Relaxed crystal structures

NiMoO(PO4) (C2/c), relaxed in r2SCAN+U:
{"group": "C2/c", "cell": {"a": 7.782, "b": 7.77, "c": 7.303, "beta": 122.79}, "sites": [["Mo", "4a", 0, 0, 0], ["Ni", "4c", 0.25, 0.25, 0], ["P", "4e", 0, 0.3748, 0.25], ["O", "4e", 0, 0.8659, 0.25], ["O", "8f", 0.0571, 0.2578, 0.1208], ["O", "8f", 0.3155, 0.9923, 0.1064]]}

FeMoO(PO4) (C2/c), relaxed in r2SCAN+U:
{"group": "C2/c", "cell": {"a": 7.865, "b": 7.872, "c": 7.435, "beta": 123.45}, "sites": [["Mo", "4a", 0, 0, 0], ["Fe", "4c", 0.25, 0.25, 0], ["P", "4e", 0, 0.3697, 0.25], ["O", "4e", 0, 0.8686, 0.25], ["O", "8f", 0.0491, 0.2552, 0.1166], ["O", "8f", 0.3154, 0.9863, 0.1119]]}

FeMoO(PO4) (C2/c), relaxed in r2SCAN:
{"group": "C2/c", "cell": {"a": 7.799, "b": 7.804, "c": 7.397, "beta": 122.93}, "sites": [["Mo", "4a", 0, 0, 0], ["Fe", "4c", 0.25, 0.25, 0], ["P", "4e", 0, 0.3713, 0.25], ["O", "4e", 0, 0.8673, 0.25], ["O", "8f", 0.0507, 0.256, 0.1166], ["O", "8f", 0.3154, 0.9885, 0.1112]]}

MnMoO(PO4) (C2/c), relaxed in r2SCAN+U:
{"group": "C2/c", "cell": {"a": 7.907, "b": 7.935, "c": 7.491, "beta": 123.3}, "sites": [["Mo", "4a", 0, 0, 0], ["Mn", "4c", 0.25, 0.25, 0], ["P", "4e", 0, 0.3679, 0.25], ["O", "4e", 0, 0.8786, 0.25], ["O", "8f", 0.0393, 0.2551, 0.1092], ["O", "8f", 0.3157, 0.9842, 0.1199]]}

FeMoO(PO4) (Pnma), relaxed in r2SCAN+U:
{"group": "Pnma", "cell": {"a": 7.599, "b": 6.635, "c": 7.621}, "sites": [["Fe", "4a", 0, 0, 0], ["Mo", "4c", 0.3476, 0.75, 0.2236], ["P", "4c", 0.3802, 0.25, 0.1303], ["O", "4c", 0.0899, 0.75, 0.1274], ["O", "4c", 0.2183, 0.25, 0.0053], ["O", "4c", 0.0512, 0.25, 0.4711], ["O", "8d", 0.3665, 0.0657, 0.2524]]}

FeMoO(PO4) (Imma), relaxed in r2SCAN+U:
{"group": "Imma", "cell": {"a": 5.426, "b": 5.693, "c": 12.467}, "sites": [["Mo", "4a", 0, 0, 0], ["Fe", "4d", 0.25, 0.25, 0.75], ["P", "4e", 0, 0.25, 0.3709], ["O", "4e", 0, 0.25, 0.8747], ["O", "8i", 0.2652, 0.25, 0.0555], ["O", "8h", 0, 0.4788, 0.3094]]}

FeMoO(PO4) (P4122), relaxed in r2SCAN+U:
{"group": "P4_122", "cell": {"a": 5.559, "c": 12.484}, "sites": [["Mo", "4a", 0, 0.2613, 0], ["Fe", "4b", 0.5, 0.2628, 0], ["P", "4c", 0.2395, 0.2395, 0.375], ["O", "4c", 0.739, 0.739, 0.375], ["O", "8d", 0.2435, 0.5303, 0.0567], ["O", "8d", 0.2437, 0.9931, 0.0582]]}
